Relaxed point defects in BaSn2O5 (Pnma)

Each is one defect in a periodic cell, named by the atoms that it adds and removes. Nearby atoms may have rearranged, and its site needn't be the most stable one. Unless it was free, the lattice is the bulk crystal's, which may come from another functional.

One interstitial Ba atom (Ba13O60Sn24, charge +2), loosely relaxed in r2SCAN:
97
Lattice="-10.3255 0 0 0 0 -11.3356 0 -12.3064 0" pbc="T T T"
O -6.116 -11.251 -11.008
O -6.115 -7.208 -11.007
O -6.157 -3.076 -10.978
Sn -6.237 -5.215 -10.624
O -1.159 -5.144 -10.572
O -1.16 -1.011 -10.572
Sn -6.238 -0.938 -10.624
Sn -6.272 -9.23 -10.526
O -1.187 -9.231 -10.539
O -3.234 -11.273 -10.288
O -3.233 -7.188 -10.288
O -3.186 -3.077 -10.252
Sn -2.974 -9.231 -9.777
Sn -2.952 -5.173 -9.834
Sn -2.953 -0.982 -9.833
Ba -9.961 -11.245 -9.709
Ba -9.961 -7.216 -9.709
Ba -10.037 -3.077 -9.683
O -7.835 -9.23 -9.293
O -7.765 -5.152 -9.278
O -7.766 -1.001 -9.278
O -4.896 -9.231 -9.107
O -4.87 -5.088 -9.127
O -4.871 -1.065 -9.128
Ba -6.346 -3.076 -8.285
O -10.052 -9.23 -7.896
O -10.056 -5.188 -7.937
O -10.057 -0.966 -7.938
O -2.559 -5.272 -7.778
O -2.561 -0.884 -7.777
O -2.675 -9.23 -7.728
Ba -4.788 -11.281 -7.361
Ba -4.79 -7.181 -7.361
Sn -8.122 -9.23 -7.248
Sn -8.202 -5.265 -7.184
Sn -8.204 -0.888 -7.184
Ba -3.646 -3.077 -7.02
O -8.498 -3.077 -6.79
O -8.373 -11.234 -6.688
O -8.371 -7.226 -6.687
O -6.328 -9.232 -6.501
Sn -1.119 -9.23 -6.486
Sn -1.038 -5.194 -6.455
O -6.373 -5.061 -6.518
O -6.375 -1.092 -6.517
Sn -1.04 -0.96 -6.455
O -1.079 -3.077 -6.107
O -0.942 -11.258 -5.993
O -0.941 -7.202 -5.993
O -9.408 -9.23 -5.295
O -9.4 -5.146 -5.32
O -9.401 -1.008 -5.319
O -4.021 -11.324 -4.9
O -4.021 -7.135 -4.901
Sn -9.204 -3.077 -4.87
Sn -9.27 -11.231 -4.81
Sn -9.269 -7.229 -4.81
O -2.012 -9.23 -4.599
O -1.979 -5.107 -4.613
O -4.015 -3.076 -4.633
O -1.978 -1.046 -4.612
Sn -2.245 -11.284 -4.107
Sn -2.245 -7.175 -4.107
Ba -5.537 -9.23 -4.043
Ba -5.619 -5.134 -3.995
Sn -2.178 -3.077 -3.988
Ba -5.618 -1.019 -3.996
O -7.679 -11.269 -3.632
O -7.679 -7.192 -3.631
O -7.667 -3.077 -3.622
O -0.244 -3.076 -3.455
O -0.323 -11.287 -3.411
O -0.323 -7.172 -3.411
O -5.461 -11.272 -2.261
O -5.461 -7.188 -2.26
O -5.456 -3.076 -2.214
O -2.52 -11.291 -2.069
O -2.52 -7.17 -2.069
O -2.445 -3.077 -1.967
Ba -0.449 -9.23 -1.674
Ba -0.343 -5.143 -1.667
Ba -0.344 -1.01 -1.667
Sn -7.391 -11.243 -1.597
Sn -7.391 -7.216 -1.597
Sn -7.383 -3.077 -1.561
O -7.12 -9.23 -1.084
O -7.148 -5.149 -1.128
O -7.149 -1.004 -1.127
Sn -4.079 -11.252 -0.85
Sn -4.078 -7.208 -0.85
O -9.171 -11.253 -0.818
O -9.171 -7.206 -0.818
O -9.161 -3.076 -0.775
Sn -4.067 -3.077 -0.81
O -4.216 -9.23 -0.366
O -4.246 -5.138 -0.372
O -4.246 -1.016 -0.372

One interstitial Sn atom (Ba12O60Sn25, charge +4), loosely relaxed in r2SCAN:
97
Lattice="-10.3255 0 0 0 0 -11.3356 0 -12.3064 0" pbc="T T T"
Sn -9.047 -1.027 -11.113
O -6.043 -11.306 -10.991
O -6.043 -3.055 -10.989
O -6.229 -7.181 -10.93
O -0.741 -1.029 -10.622
Sn -6.289 -9.235 -10.458
O -1.177 -9.126 -10.543
O -1.176 -5.241 -10.543
Sn -6.288 -5.128 -10.456
Sn -5.992 -1.027 -10.527
O -2.99 -11.331 -10.357
O -2.988 -3.03 -10.359
O -3.303 -7.18 -10.234
Sn -2.966 -9.193 -9.779
Sn -2.964 -5.167 -9.779
Sn -2.77 -1.028 -9.843
Ba -9.834 -7.182 -9.687
O -7.819 -1.022 -9.513
Ba -10.202 -10.973 -9.326
Ba -10.206 -3.391 -9.325
O -7.843 -9.334 -9.217
O -7.844 -5.032 -9.218
O -4.868 -9.278 -9.09
O -4.867 -5.085 -9.089
O -4.697 -1.027 -9.093
O -9.997 -1.028 -7.958
O -2.448 -1.02 -7.861
O -2.593 -9.299 -7.761
O -10.003 -9.033 -7.793
O -10.004 -5.331 -7.793
O -2.593 -5.064 -7.761
Ba -4.713 -11.274 -7.351
Ba -4.709 -3.088 -7.352
Ba -4.765 -7.181 -7.313
Sn -8.161 -1.027 -7.181
Sn -8.071 -9.203 -7.142
Sn -8.073 -5.157 -7.144
O -8.421 -11.267 -6.719
O -8.423 -3.093 -6.722
O -8.239 -7.18 -6.593
O -6.324 -1.029 -6.644
O -6.26 -9.279 -6.462
O -6.261 -5.083 -6.463
Sn -1.03 -1.028 -6.466
Sn -1.103 -9.176 -6.439
Sn -1.104 -5.185 -6.44
O -0.953 -11.267 -6.051
O -0.955 -3.094 -6.053
O -1.027 -7.181 -5.96
O -9.39 -1.025 -5.316
O -9.379 -9.223 -5.245
O -9.378 -5.134 -5.246
O -4.066 -11.298 -4.89
O -4.067 -3.061 -4.89
Sn -9.276 -11.255 -4.828
Sn -9.225 -7.179 -4.776
O -4.042 -7.18 -4.834
Sn -9.275 -3.1 -4.83
O -2.007 -9.225 -4.589
O -2.007 -5.135 -4.59
O -1.994 -1.027 -4.629
Sn -2.266 -11.236 -4.189
Sn -2.266 -3.125 -4.192
Sn -2.25 -7.18 -4.085
Ba -5.609 -1.027 -4.104
Ba -5.565 -9.21 -4.004
Ba -5.563 -5.15 -4.002
O -7.758 -11.294 -3.526
O -7.672 -7.177 -3.546
O -7.758 -3.07 -3.526
O -0.346 -11.289 -3.431
O -0.325 -7.179 -3.403
O -0.346 -3.071 -3.434
O -5.448 -11.345 -2.248
O -5.498 -7.181 -2.17
O -5.449 -3.015 -2.248
O -2.567 -11.208 -2.131
O -2.568 -3.156 -2.134
O -2.521 -7.178 -2.028
Ba -0.965 -1.028 -1.961
Ba -0.44 -9.212 -1.687
Ba -0.442 -5.148 -1.686
Sn -7.327 -11.236 -1.563
Sn -7.327 -3.124 -1.562
Sn -7.415 -7.179 -1.516
O -7.247 -9.282 -0.98
O -7.245 -5.077 -0.977
O -7.214 -1.027 -0.95
Sn -4.059 -11.233 -0.835
O -9.223 -7.179 -0.837
Sn -4.086 -7.18 -0.803
Sn -4.059 -3.129 -0.835
O -9.146 -11.535 -0.613
O -9.146 -2.826 -0.611
O -4.1 -1.028 -0.394
O -4.241 -9.235 -0.333
O -4.239 -5.125 -0.331

One interstitial Sn atom (Ba12O60Sn25, charge +2), loosely relaxed in r2SCAN:
97
Lattice="-10.3255 0 0 0 0 -11.3356 0 -12.3064 0" pbc="T T T"
O -6.09 -11.251 -11.032
O -6.09 -7.21 -11.033
O -6.449 -3.078 -10.804
Sn -6.166 -5.217 -10.598
Sn -6.166 -0.939 -10.598
Sn -6.264 -9.231 -10.532
O -1.167 -9.231 -10.527
O -1.246 -5.133 -10.546
O -1.247 -1.02 -10.547
O -3.236 -11.239 -10.289
O -3.237 -7.223 -10.29
O -3.311 -3.078 -10.217
Sn -8.466 -3.078 -10.024
Sn -2.952 -9.231 -9.754
Sn -3.031 -5.254 -9.784
Sn -3.031 -0.902 -9.783
Ba -9.939 -11.281 -9.671
Ba -9.938 -7.181 -9.671
O -7.824 -9.23 -9.296
O -7.739 -5.161 -9.333
O -7.74 -0.995 -9.334
O -4.887 -9.231 -9.11
O -4.905 -5.176 -9.077
O -4.905 -0.98 -9.077
Ba -0.96 -3.075 -8.883
O -10.049 -9.231 -7.909
O -10.03 -5.167 -7.879
O -10.03 -0.986 -7.879
O -2.663 -9.23 -7.709
O -2.59 -5.111 -7.732
O -2.59 -1.042 -7.732
Ba -4.795 -11.245 -7.296
Ba -4.796 -7.218 -7.296
Ba -4.786 -3.078 -7.325
Sn -8.121 -9.23 -7.245
Sn -8.112 -5.141 -7.222
Sn -8.112 -1.013 -7.222
O -8.352 -11.279 -6.748
O -8.352 -7.181 -6.748
O -8.342 -3.077 -6.738
O -6.333 -9.231 -6.472
Sn -1.093 -9.231 -6.48
O -6.318 -5.124 -6.477
O -6.318 -1.032 -6.477
Sn -1.062 -5.203 -6.405
Sn -1.062 -0.952 -6.406
O -0.944 -11.255 -5.997
O -0.944 -7.206 -5.997
O -0.942 -3.077 -6.035
O -9.358 -9.23 -5.323
O -9.364 -5.136 -5.309
O -9.364 -1.019 -5.309
O -3.965 -11.28 -4.859
O -3.966 -7.181 -4.859
Sn -9.193 -3.077 -4.865
O -3.958 -3.077 -4.851
Sn -9.206 -11.261 -4.849
Sn -9.206 -7.199 -4.849
O -1.938 -9.231 -4.573
O -1.935 -5.136 -4.549
O -1.934 -1.019 -4.549
Sn -2.183 -11.258 -4.077
Sn -2.183 -7.203 -4.077
Sn -2.151 -3.078 -4.122
Ba -5.547 -9.231 -4.014
Ba -5.49 -5.141 -4.017
Ba -5.491 -1.013 -4.018
O -7.635 -11.281 -3.634
O -7.635 -7.18 -3.634
O -7.602 -3.078 -3.642
O -0.249 -11.281 -3.419
O -0.249 -7.18 -3.419
O -0.214 -3.077 -3.425
O -5.427 -11.289 -2.269
O -5.427 -7.173 -2.269
O -5.343 -3.078 -2.145
O -2.376 -3.078 -2.057
O -2.459 -11.296 -2.035
O -2.459 -7.167 -2.035
Sn -7.285 -3.078 -1.651
Sn -7.36 -11.268 -1.601
Ba -0.339 -9.231 -1.647
Sn -7.36 -7.193 -1.6
Ba -0.35 -5.14 -1.644
Ba -0.35 -1.014 -1.644
O -7.118 -9.231 -1.101
O -7.085 -5.115 -1.121
O -7.084 -1.04 -1.122
Sn -4.052 -11.234 -0.863
Sn -4.052 -7.228 -0.863
O -9.126 -11.307 -0.788
O -9.126 -7.154 -0.789
Sn -3.891 -3.078 -0.828
O -9.027 -3.076 -0.707
O -4.207 -9.231 -0.383
O -4.228 -5.128 -0.35
O -4.228 -1.028 -0.349

One interstitial Sn atom (Ba12O60Sn25, charge +3, atomic moments summing to 0.8 μB), loosely relaxed in r2SCAN:
97
Lattice="-10.3255 0 0 0 0 -11.3356 0 -12.3064 0" pbc="T T T"
O -6.039 -11.294 -10.992
O -6.04 -3.066 -10.989
Sn -9.027 -1.026 -11.043
O -6.227 -7.181 -10.942
O -1.193 -9.118 -10.552
O -0.899 -1.033 -10.602
Sn -6.294 -9.237 -10.471
O -1.193 -5.25 -10.55
Sn -6.293 -5.126 -10.467
Sn -5.978 -1.027 -10.524
O -3.051 -11.296 -10.332
O -3.051 -3.066 -10.332
O -3.312 -7.181 -10.232
Sn -2.982 -9.19 -9.783
Sn -2.981 -5.171 -9.781
Sn -2.795 -1.029 -9.825
Ba -9.85 -7.183 -9.691
O -7.705 -1.017 -9.404
Ba -10.251 -10.995 -9.344
Ba -10.247 -3.371 -9.347
O -7.854 -9.317 -9.233
O -7.854 -5.046 -9.231
O -4.887 -9.261 -9.086
O -4.887 -5.103 -9.084
O -4.698 -1.028 -9.069
O -9.994 -1.03 -7.952
O -2.601 -9.276 -7.758
O -10.012 -9.05 -7.804
O -10.013 -5.315 -7.804
O -2.603 -5.088 -7.756
O -2.476 -1.017 -7.814
Ba -4.716 -11.278 -7.35
Ba -4.765 -7.182 -7.316
Ba -4.718 -3.085 -7.348
Sn -8.078 -9.209 -7.16
Sn -8.079 -5.151 -7.159
Sn -8.127 -1.025 -7.207
O -8.413 -11.269 -6.736
O -8.412 -3.09 -6.736
O -8.255 -7.18 -6.621
O -6.312 -1.028 -6.563
O -6.272 -9.272 -6.46
O -6.272 -5.091 -6.459
Sn -1.025 -1.026 -6.462
Sn -1.105 -9.178 -6.442
Sn -1.107 -5.182 -6.441
O -0.949 -3.1 -6.051
O -0.947 -11.26 -6.048
O -1.002 -7.18 -5.955
O -9.373 -9.224 -5.255
O -9.374 -5.133 -5.256
O -9.389 -1.026 -5.325
O -4.05 -11.287 -4.892
O -4.05 -3.071 -4.893
Sn -9.261 -11.262 -4.84
Sn -9.226 -7.178 -4.789
O -4.027 -7.181 -4.842
Sn -9.26 -3.095 -4.841
O -1.994 -9.223 -4.584
O -1.996 -5.137 -4.584
O -1.982 -1.026 -4.615
Sn -2.253 -11.237 -4.179
Sn -2.253 -3.122 -4.181
Sn -2.24 -7.179 -4.076
Ba -5.578 -1.027 -4.066
Ba -5.558 -9.217 -3.996
Ba -5.556 -5.144 -3.997
O -7.732 -11.291 -3.558
O -7.669 -7.177 -3.561
O -7.733 -3.073 -3.554
O -0.33 -11.285 -3.436
O -0.312 -7.179 -3.4
O -0.33 -3.074 -3.439
O -5.444 -11.326 -2.251
O -5.444 -3.036 -2.251
O -5.49 -7.181 -2.186
O -2.559 -11.206 -2.12
O -2.56 -3.157 -2.121
O -2.517 -7.173 -2.029
Ba -0.931 -1.028 -1.936
Ba -0.423 -9.211 -1.674
Ba -0.425 -5.148 -1.675
Sn -7.335 -11.245 -1.573
Sn -7.334 -3.116 -1.569
Sn -7.406 -7.179 -1.527
O -7.233 -9.276 -1.004
O -7.231 -5.085 -1
O -7.185 -1.027 -0.951
Sn -4.067 -11.228 -0.829
O -9.213 -7.18 -0.832
Sn -4.084 -7.18 -0.809
Sn -4.067 -3.135 -0.828
O -9.141 -11.521 -0.669
O -9.14 -2.841 -0.667
O -4.123 -1.028 -0.394
O -4.248 -9.221 -0.341
O -4.25 -5.14 -0.338

O in place of one Ba atom (Ba11O61Sn24, charge +2), loosely relaxed in r2SCAN:
96
Lattice="-10.3255 0 0 0 0 -11.3356 0 -12.3064 0" pbc="T T T"
O -9.771 -11.707 -11.108
O -6.122 -11.281 -11.02
O -6.116 -7.178 -11.039
O -6.08 -3.024 -11.049
O -1.279 -9.095 -10.651
Sn -6.238 -5.105 -10.558
O -1.144 -5.13 -10.556
Sn -6.26 -9.212 -10.517
Sn -6.326 -1.016 -10.519
O -1.076 -0.815 -10.521
O -0.398 -11.853 -10.272
O -3.013 -2.953 -10.32
O -3.174 -11.279 -10.224
O -3.25 -7.163 -10.242
Sn -2.92 -5.112 -9.781
Sn -2.96 -9.221 -9.708
Ba -9.897 -7.252 -9.672
Ba -9.847 -3.131 -9.665
Sn -3.068 -0.97 -9.71
O -7.761 -9.023 -9.274
O -7.781 -5.09 -9.299
O -7.835 -1.211 -9.296
O -4.884 -9.259 -9.09
O -4.852 -5.049 -9.145
O -4.97 -0.994 -9.08
O -10.06 -9.24 -7.928
O -10.035 -5.16 -7.931
O -10.079 -1.051 -7.95
O -2.676 -9.218 -7.686
O -2.649 -5.136 -7.74
O -2.67 -1.014 -7.732
Ba -4.803 -7.161 -7.378
Ba -4.804 -11.254 -7.304
Sn -8.149 -9.268 -7.294
Ba -4.827 -3.086 -7.344
Sn -8.164 -0.999 -7.298
Sn -8.114 -5.155 -7.245
O -8.345 -7.199 -6.757
O -8.357 -3.085 -6.789
O -8.291 -11.293 -6.696
Sn -1.076 -9.256 -6.494
O -6.355 -9.239 -6.488
O -6.325 -5.136 -6.465
Sn -1.086 -5.15 -6.497
O -6.371 -1.029 -6.497
Sn -1.083 -1.014 -6.496
O -0.918 -11.292 -5.958
O -0.936 -7.195 -6.013
O -0.966 -3.083 -6.046
O -9.355 -9.252 -5.317
O -9.365 -5.141 -5.347
O -9.375 -1.031 -5.327
Sn -9.214 -11.286 -4.857
O -3.945 -11.284 -4.87
Sn -9.222 -7.199 -4.876
O -3.986 -7.182 -4.903
Sn -9.208 -3.092 -4.907
O -4.003 -3.088 -4.902
O -1.935 -9.245 -4.583
O -1.963 -5.147 -4.604
O -1.931 -1.036 -4.583
Sn -2.201 -3.1 -4.166
Sn -2.154 -11.28 -4.091
Ba -5.501 -9.185 -4.071
Sn -2.193 -7.2 -4.126
Ba -5.499 -1.046 -4.079
Ba -5.52 -5.133 -3.992
O -7.655 -7.173 -3.635
O -7.658 -3.069 -3.647
O -7.685 -11.299 -3.518
O -0.265 -3.137 -3.483
O -0.199 -11.297 -3.367
O -0.267 -7.204 -3.431
O -5.229 -11.275 -2.302
O -5.437 -2.98 -2.258
O -5.443 -7.235 -2.243
O -2.508 -7.211 -2.067
O -2.492 -3.017 -2.097
O -2.366 -11.296 -2.016
Ba -0.382 -1.151 -1.851
Ba -0.325 -9.199 -1.651
Ba -0.41 -5.155 -1.696
Sn -7.074 -11.27 -1.616
Sn -7.366 -7.148 -1.6
Sn -7.363 -3.078 -1.615
O -7.072 -5.104 -1.123
O -7.29 -0.91 -1.071
O -7.336 -9.342 -1.04
Sn -3.929 -11.248 -0.807
Sn -4.059 -7.182 -0.814
O -9.139 -7.148 -0.824
O -9.146 -3.066 -0.837
Sn -4.045 -3.03 -0.837
O -4.17 -5.081 -0.373
O -4.282 -9.242 -0.349
O -4.167 -0.976 -0.329

O in place of one Ba atom (Ba11O61Sn24, charge -2), loosely relaxed in r2SCAN:
96
Lattice="-10.3255 0 0 0 0 -11.3356 0 -12.3064 0" pbc="T T T"
O -6.063 -11.258 -11.057
O -6.168 -3.023 -11.062
O -6.148 -7.165 -11.034
O -8.593 -0.162 -10.712
O -1.262 -8.957 -10.648
O -1.278 -1.255 -10.56
Sn -6.263 -9.214 -10.545
Sn -6.303 -5.09 -10.548
O -1.226 -5.096 -10.538
Sn -6.604 -0.973 -10.494
O -3.135 -11.233 -10.288
O -3.344 -7.138 -10.196
O -3.388 -3.08 -10.195
Sn -2.947 -9.21 -9.755
Sn -3.013 -5.099 -9.757
Sn -3.028 -0.995 -9.818
Ba -9.913 -2.967 -9.66
Ba -9.931 -7.19 -9.647
O -7.75 -8.99 -9.265
O -7.853 -5.153 -9.29
O -4.992 -0.877 -9.267
O -4.886 -9.274 -9.112
O -4.961 -5.107 -9.098
O -7.566 -1.75 -8.934
O -10.071 -9.207 -7.92
O -10.087 -5.09 -7.898
O -10.064 -1.036 -7.853
O -2.687 -9.215 -7.703
O -2.706 -5.13 -7.707
O -2.77 -1.006 -7.732
Ba -4.831 -7.178 -7.398
Ba -4.957 -2.974 -7.449
Ba -4.806 -11.283 -7.332
Sn -8.164 -9.259 -7.284
Sn -8.16 -5.117 -7.233
Sn -8.169 -1.038 -7.146
O -8.345 -11.278 -6.685
O -8.402 -7.169 -6.74
O -8.377 -3.1 -6.634
O -6.371 -9.225 -6.494
Sn -1.098 -9.244 -6.499
O -6.356 -5.133 -6.49
Sn -1.137 -5.113 -6.47
Sn -1.175 -1 -6.525
O -6.361 -0.956 -6.367
O -0.961 -11.281 -5.97
O -0.982 -7.172 -6.008
O -1.005 -3.059 -6
O -9.403 -9.232 -5.305
O -9.453 -5.138 -5.287
O -9.359 -1.018 -5.237
O -3.973 -11.259 -4.876
Sn -9.27 -7.185 -4.863
O -3.997 -7.186 -4.909
O -4.012 -3.06 -4.949
Sn -9.242 -11.277 -4.837
Sn -9.279 -3.078 -4.814
O -1.959 -9.226 -4.594
O -1.998 -5.125 -4.567
O -1.993 -1.004 -4.592
Sn -2.187 -11.257 -4.08
Ba -5.552 -9.196 -4.066
Sn -2.217 -7.188 -4.101
Ba -5.531 -5.127 -4.052
Sn -2.243 -3.061 -4.112
Ba -5.487 -1.031 -3.985
O -7.686 -11.206 -3.566
O -7.694 -7.164 -3.63
O -7.671 -3.137 -3.637
O -0.243 -11.281 -3.364
O -0.297 -7.206 -3.403
O -0.323 -3.047 -3.396
O -5.323 -11.19 -2.305
O -5.456 -7.187 -2.259
O -5.412 -3.143 -2.29
O -2.538 -7.169 -2.053
O -2.545 -3.125 -2.069
O -2.457 -11.169 -2.043
Sn -7.207 -11.287 -1.601
Ba -0.313 -9.254 -1.562
Sn -7.384 -7.161 -1.586
Ba -0.423 -5.109 -1.648
Sn -7.344 -3.073 -1.616
Ba -0.421 -1.016 -1.531
O -6.899 -1.024 -1.306
O -7.236 -9.248 -1.093
O -7.15 -5.121 -1.106
Sn -4.023 -11.262 -0.804
Sn -4.097 -7.16 -0.798
O -9.172 -7.148 -0.813
O -9.133 -3.042 -0.845
Sn -4.105 -3.033 -0.804
O -8.91 -11.548 -0.52
O -4.01 -0.995 -0.487
O -4.272 -9.201 -0.362
O -4.261 -5.111 -0.358

O in place of one Ba atom (Ba11O61Sn24, charge -4), loosely relaxed in r2SCAN:
96
Lattice="-10.3255 0 0 0 0 -11.3356 0 -12.3064 0" pbc="T T T"
O -6.017 -11.34 -11.092
O -6.037 -7.178 -11.053
O -6.114 -3.11 -11.04
O -1.135 -9.069 -10.582
O -1.192 -5.072 -10.561
O -1.242 -1.289 -10.638
Sn -6.281 -5.172 -10.53
Sn -6.274 -1.031 -10.527
O -3.145 -11.321 -10.309
O -3.221 -7.156 -10.252
Sn -6.555 -9.37 -10.225
O -3.334 -3.108 -10.22
Sn -2.894 -9.259 -9.843
Sn -2.983 -5.132 -9.788
Sn -2.942 -1.037 -9.788
Ba -9.984 -7.187 -9.64
Ba -9.906 -3.037 -9.644
O -7.824 -5.015 -9.269
O -4.823 -9.251 -9.248
O -7.707 -1.449 -9.238
O -4.915 -5.143 -9.098
O -4.871 -1.003 -9.128
O -7.556 -8.085 -9.05
O -7.268 -10.693 -8.86
O -10 -9.227 -7.92
O -10.073 -5.131 -7.893
O -10.055 -1.01 -7.934
O -2.644 -9.219 -7.763
O -2.672 -5.129 -7.736
O -2.674 -1.086 -7.739
Sn -8.045 -9.371 -7.473
Ba -4.837 -11.256 -7.422
Ba -4.886 -7.238 -7.434
Ba -4.856 -3.061 -7.389
Sn -8.149 -0.926 -7.312
Sn -8.146 -5.162 -7.214
O -8.386 -3.078 -6.728
O -8.399 -11.293 -6.572
O -8.39 -7.174 -6.64
Sn -1.066 -9.262 -6.52
O -6.341 -5.126 -6.46
Sn -1.123 -5.141 -6.47
O -6.371 -1.01 -6.487
Sn -1.097 -1.011 -6.521
O -6.367 -9.224 -6.43
O -1.058 -11.295 -6.024
O -1.035 -7.188 -6.031
O -1 -3.085 -6.038
O -9.447 -5.13 -5.271
O -9.461 -1.033 -5.287
O -9.576 -9.252 -5.212
O -4.076 -11.32 -4.906
O -4.054 -7.165 -4.932
Sn -9.278 -3.067 -4.876
O -4.056 -3.096 -4.901
Sn -9.281 -11.27 -4.791
Sn -9.266 -7.238 -4.834
O -2.043 -1.046 -4.652
O -2.085 -9.249 -4.628
O -2.017 -5.127 -4.595
Sn -2.275 -11.309 -4.15
Ba -5.573 -9.244 -4.055
Sn -2.264 -7.2 -4.139
Sn -2.255 -3.069 -4.131
Ba -5.58 -5.172 -4.001
Ba -5.612 -1.026 -4.034
O -7.685 -11.281 -3.6
O -7.717 -3.091 -3.619
O -7.728 -7.244 -3.55
O -0.371 -11.318 -3.428
O -0.346 -7.196 -3.431
O -0.331 -3.059 -3.439
O -5.458 -11.264 -2.292
O -5.466 -7.254 -2.275
O -5.467 -3.093 -2.278
O -2.572 -11.431 -2.114
O -2.592 -7.059 -2.107
O -2.57 -3.123 -2.088
Ba -0.442 -5.141 -1.694
Ba -0.415 -9.294 -1.607
Sn -7.384 -3.105 -1.57
Ba -0.348 -0.986 -1.594
Sn -7.358 -11.281 -1.543
Sn -7.36 -7.24 -1.499
O -7.138 -5.158 -1.106
O -7.156 -1.057 -1.089
O -9.179 -11.272 -0.931
O -7.143 -9.259 -0.889
Sn -4.095 -11.281 -0.828
O -9.182 -7.186 -0.8
Sn -4.115 -7.23 -0.8
O -9.179 -3.13 -0.82
Sn -4.11 -3.094 -0.814
O -3.885 -9.255 -0.508
O -4.232 -5.139 -0.379
O -4.239 -1.057 -0.389

O in place of one Ba atom (Ba11O61Sn24, charge +1, atomic moments summing to 0.9 μB), loosely relaxed in r2SCAN:
96
Lattice="-10.3255 0 0 0 0 -11.3356 0 -12.3064 0" pbc="T T T"
O -9.819 -11.691 -11.111
O -6.093 -3.021 -11.056
O -6.116 -11.281 -11.018
O -6.13 -7.18 -11.04
O -1.261 -9.029 -10.681
Sn -6.24 -5.104 -10.559
O -1.144 -5.124 -10.553
Sn -6.241 -9.215 -10.511
Sn -6.316 -1.013 -10.511
O -1.083 -0.887 -10.537
O -0.432 -11.896 -10.266
O -3.036 -2.958 -10.327
O -3.14 -11.283 -10.249
O -3.305 -7.142 -10.229
Sn -2.921 -5.113 -9.785
Sn -2.909 -9.204 -9.724
Ba -9.887 -7.267 -9.653
Sn -3.044 -0.972 -9.724
Ba -9.837 -3.116 -9.635
O -7.738 -9.034 -9.262
O -7.775 -5.088 -9.295
O -7.821 -1.209 -9.286
O -4.843 -9.276 -9.108
O -4.855 -5.024 -9.15
O -4.948 -0.989 -9.085
O -10.041 -9.26 -7.921
O -10.032 -5.161 -7.93
O -10.065 -1.045 -7.936
O -2.658 -9.219 -7.692
O -2.652 -5.132 -7.744
O -2.655 -1.018 -7.741
Ba -4.796 -7.167 -7.382
Ba -4.784 -11.258 -7.3
Sn -8.133 -9.272 -7.273
Ba -4.831 -3.07 -7.33
Sn -8.153 -0.993 -7.281
Sn -8.111 -5.157 -7.235
O -8.362 -3.09 -6.779
O -8.298 -11.292 -6.676
O -8.356 -7.198 -6.75
Sn -1.06 -9.258 -6.496
O -6.332 -9.238 -6.499
Sn -1.085 -5.151 -6.505
O -6.315 -5.14 -6.474
O -6.357 -1.024 -6.5
Sn -1.071 -1.016 -6.499
O -0.924 -11.294 -5.951
O -0.945 -7.195 -6.019
O -0.975 -3.087 -6.048
O -9.356 -9.25 -5.291
O -9.371 -5.143 -5.338
O -9.378 -1.034 -5.298
Sn -9.218 -11.286 -4.853
O -3.944 -11.288 -4.868
Sn -9.225 -7.199 -4.874
O -3.991 -7.185 -4.905
Sn -9.214 -3.094 -4.907
O -4.007 -3.083 -4.89
O -1.929 -9.244 -4.584
O -1.972 -5.146 -4.616
O -1.926 -1.038 -4.585
Sn -2.199 -3.102 -4.172
Sn -2.151 -11.28 -4.097
Ba -5.502 -9.194 -4.095
Sn -2.194 -7.199 -4.141
Ba -5.508 -1.036 -4.1
Ba -5.526 -5.134 -4.02
O -7.657 -7.174 -3.629
O -7.667 -3.075 -3.64
O -7.694 -11.295 -3.505
O -0.27 -3.145 -3.48
O -0.201 -11.298 -3.36
O -0.273 -7.187 -3.435
O -5.234 -11.278 -2.306
O -5.447 -2.976 -2.262
O -5.448 -7.235 -2.239
O -2.519 -7.2 -2.079
O -2.498 -3.019 -2.1
O -2.372 -11.306 -2.026
Ba -0.386 -1.153 -1.85
Ba -0.409 -5.155 -1.686
Sn -7.079 -11.269 -1.605
Ba -0.36 -9.189 -1.647
Sn -7.371 -7.151 -1.595
Sn -7.371 -3.082 -1.613
O -7.075 -5.105 -1.122
O -7.301 -0.903 -1.06
O -7.331 -9.346 -1.032
Sn -3.931 -11.248 -0.814
O -9.143 -7.15 -0.823
Sn -4.057 -7.181 -0.812
O -9.15 -3.065 -0.829
Sn -4.051 -3.027 -0.845
O -4.287 -9.242 -0.367
O -4.186 -5.076 -0.389
O -4.186 -0.976 -0.338
